Relaxed surfaces of AlTi4N3 (P63/mmc)

Miller indices refer to the conventional cell with roughly a = 3.0 Å, c = 23.4 Å. A slab's termination, or an adsorbate's site, needn't be the most stable one. Unless it was free, the lattice is the bulk crystal's, which may come from another functional.

A (0001) slab (2 Al, 6 N and 8 Ti atoms), relaxed in r2SCAN with the first 8 atoms held:
16
Lattice="2.9799 0 0 -1.4899 2.5806 0 0 0 35.8667" pbc="T T F"
Al 0 1.72 6.101
Ti 0 0 8.331
N 1.49 0.86 9.487
Ti 0 1.72 10.69
N 0 0 11.951
Ti 1.49 0.86 13.212
N 0 1.72 14.414
Ti 0 0 15.564
Al 1.49 0.86 17.806
Ti 0 0 20.04
N 0 1.72 21.195
Ti 1.49 0.86 22.397
N 0 0 23.647
Ti 0 1.72 24.913
N 1.49 0.86 26.122
Ti 0 0 27.243

A (0001) slab with Cl added as an adsorbate (14 Al, 1 Cl, 42 N and 56 Ti atoms), relaxed in r2SCAN with the first 56 atoms held:
113
Lattice="-1.4899 7.7419 0 -7.4496 2.5806 0 0 0 35.8667" pbc="T T F"
Al -2.98 1.72 6.101
Al -7.45 4.301 6.101
Al -4.47 4.301 6.101
Al -1.49 4.301 6.101
Al -5.96 6.882 6.101
Al -2.98 6.882 6.101
Al -7.45 9.462 6.101
Ti 0 0 8.331
Ti -4.47 2.581 8.331
Ti -1.49 2.581 8.331
Ti -5.96 5.161 8.331
Ti -2.98 5.161 8.331
Ti -7.45 7.742 8.331
Ti -4.47 7.742 8.331
N -1.49 0.86 9.487
N -5.96 3.441 9.487
N -2.98 3.441 9.487
N -7.45 6.021 9.487
N -4.47 6.021 9.487
N -1.49 6.021 9.487
N -5.96 8.602 9.487
Ti -2.98 1.72 10.69
Ti -7.45 4.301 10.69
Ti -4.47 4.301 10.69
Ti -1.49 4.301 10.69
Ti -5.96 6.882 10.69
Ti -2.98 6.882 10.69
Ti -7.45 9.462 10.69
N 0 0 11.951
N -4.47 2.581 11.951
N -1.49 2.581 11.951
N -5.96 5.161 11.951
N -2.98 5.161 11.951
N -7.45 7.742 11.951
N -4.47 7.742 11.951
Ti -1.49 0.86 13.212
Ti -5.96 3.441 13.212
Ti -2.98 3.441 13.212
Ti -7.45 6.021 13.212
Ti -4.47 6.021 13.212
Ti -1.49 6.021 13.212
Ti -5.96 8.602 13.212
N -2.98 1.72 14.414
N -7.45 4.301 14.414
N -4.47 4.301 14.414
N -1.49 4.301 14.414
N -5.96 6.882 14.414
N -2.98 6.882 14.414
N -7.45 9.462 14.414
Ti 0 0 15.564
Ti -4.47 2.581 15.564
Ti -1.49 2.581 15.564
Ti -5.96 5.161 15.564
Ti -2.98 5.161 15.564
Ti -7.45 7.742 15.564
Ti -4.47 7.742 15.564
Al -1.489 0.861 17.806
Al -5.96 3.441 17.806
Al -2.981 3.441 17.806
Al -7.45 6.021 17.806
Al -4.47 6.021 17.806
Al -1.49 6.021 17.806
Al -5.96 8.601 17.806
Ti 0 0 20.041
Ti -4.47 2.581 20.041
Ti -1.49 2.581 20.041
Ti -5.96 5.161 20.041
Ti -2.98 5.161 20.041
Ti -7.449 7.742 20.041
Ti -4.47 7.742 20.041
N -2.98 1.72 21.194
N -7.45 4.301 21.195
N -4.47 4.301 21.195
N -1.49 4.301 21.195
N -5.959 6.881 21.195
N -2.979 6.882 21.195
N -7.45 9.462 21.195
Ti -1.491 0.861 22.398
Ti -5.962 3.44 22.398
Ti -2.98 3.44 22.398
Ti -7.449 6.023 22.398
Ti -4.469 6.02 22.398
Ti -1.49 6.021 22.398
Ti -5.959 8.603 22.398
N 0 0.001 23.646
N -4.467 2.58 23.649
N -1.492 2.578 23.649
N -5.96 5.161 23.649
N -2.98 5.161 23.646
N -7.449 7.742 23.646
N -4.471 7.745 23.649
Ti -2.98 1.72 24.926
Ti -7.455 4.302 24.913
Ti -4.468 4.296 24.913
Ti -1.495 4.297 24.909
Ti -5.956 6.886 24.913
Ti -2.981 6.888 24.909
Ti -7.444 9.46 24.909
N -1.491 0.863 26.146
N -2.982 3.439 26.146
N -5.974 3.453 26.111
N -7.432 6.028 26.111
N -4.473 6.003 26.111
N -1.49 6.021 26.108
N -5.957 8.601 26.146
Ti -5.96 5.161 27.231
Ti -2.977 5.189 27.234
Ti -7.475 7.73 27.234
Ti -8.917 10.306 27.234
Ti -4.493 2.593 27.252
Ti -1.467 2.595 27.252
Ti -4.469 7.715 27.252
Cl -2.98 1.72 29.036

A (0001) slab with Cl added as an adsorbate (14 Al, 1 Cl, 42 N and 56 Ti atoms), relaxed in r2SCAN with the first 56 atoms held:
113
Lattice="-1.4899 7.7419 0 -7.4496 2.5806 0 0 0 35.8667" pbc="T T F"
Al -2.98 1.72 6.101
Al -7.45 4.301 6.101
Al -4.47 4.301 6.101
Al -1.49 4.301 6.101
Al -5.96 6.882 6.101
Al -2.98 6.882 6.101
Al -7.45 9.462 6.101
Ti 0 0 8.331
Ti -4.47 2.581 8.331
Ti -1.49 2.581 8.331
Ti -5.96 5.161 8.331
Ti -2.98 5.161 8.331
Ti -7.45 7.742 8.331
Ti -4.47 7.742 8.331
N -1.49 0.86 9.487
N -5.96 3.441 9.487
N -2.98 3.441 9.487
N -7.45 6.021 9.487
N -4.47 6.021 9.487
N -1.49 6.021 9.487
N -5.96 8.602 9.487
Ti -2.98 1.72 10.69
Ti -7.45 4.301 10.69
Ti -4.47 4.301 10.69
Ti -1.49 4.301 10.69
Ti -5.96 6.882 10.69
Ti -2.98 6.882 10.69
Ti -7.45 9.462 10.69
N 0 0 11.951
N -4.47 2.581 11.951
N -1.49 2.581 11.951
N -5.96 5.161 11.951
N -2.98 5.161 11.951
N -7.45 7.742 11.951
N -4.47 7.742 11.951
Ti -1.49 0.86 13.212
Ti -5.96 3.441 13.212
Ti -2.98 3.441 13.212
Ti -7.45 6.021 13.212
Ti -4.47 6.021 13.212
Ti -1.49 6.021 13.212
Ti -5.96 8.602 13.212
N -2.98 1.72 14.414
N -7.45 4.301 14.414
N -4.47 4.301 14.414
N -1.49 4.301 14.414
N -5.96 6.882 14.414
N -2.98 6.882 14.414
N -7.45 9.462 14.414
Ti 0 0 15.564
Ti -4.47 2.581 15.564
Ti -1.49 2.581 15.564
Ti -5.96 5.161 15.564
Ti -2.98 5.161 15.564
Ti -7.45 7.742 15.564
Ti -4.47 7.742 15.564
Al -1.49 0.86 17.805
Al -5.96 3.441 17.805
Al -2.98 3.441 17.805
Al -7.449 6.021 17.805
Al -4.469 6.021 17.805
Al -1.49 6.021 17.805
Al -5.96 8.602 17.805
Ti -0.001 0 20.038
Ti -4.47 2.581 20.04
Ti -1.49 2.58 20.038
Ti -5.959 5.161 20.04
Ti -2.98 5.161 20.04
Ti -7.45 7.742 20.041
Ti -4.469 7.742 20.038
N -2.98 1.721 21.194
N -7.45 4.301 21.194
N -4.47 4.301 21.192
N -1.49 4.301 21.193
N -5.96 6.882 21.193
N -2.98 6.882 21.194
N -7.45 9.462 21.193
Ti -1.49 0.86 22.399
Ti -5.959 3.439 22.395
Ti -2.979 3.442 22.395
Ti -7.451 6.022 22.394
Ti -4.472 6.022 22.395
Ti -1.489 6.022 22.394
Ti -5.959 8.601 22.394
N -0.002 0.001 23.649
N -4.471 2.58 23.644
N -1.489 2.579 23.649
N -5.96 5.162 23.644
N -2.979 5.161 23.644
N -7.45 7.742 23.645
N -4.468 7.743 23.649
Ti -2.99 1.727 24.913
Ti -7.439 4.306 24.913
Ti -4.47 4.301 24.91
Ti -1.488 4.295 24.913
Ti -5.955 6.886 24.913
Ti -2.981 6.87 24.913
Ti -7.456 9.464 24.913
N -1.49 0.86 26.099
N -5.965 3.448 26.121
N -2.983 3.433 26.121
N -7.444 6.019 26.122
N -4.461 6.023 26.121
N -1.495 6.018 26.122
N -5.96 8.608 26.122
Ti -4.502 2.594 27.228
Ti -2.976 5.127 27.228
Ti -5.932 5.182 27.228
Ti -7.45 7.742 27.227
Ti -1.487 2.584 27.266
Ti -4.474 7.742 27.266
Ti -8.938 10.318 27.266
Cl -1.49 0.86 29.072
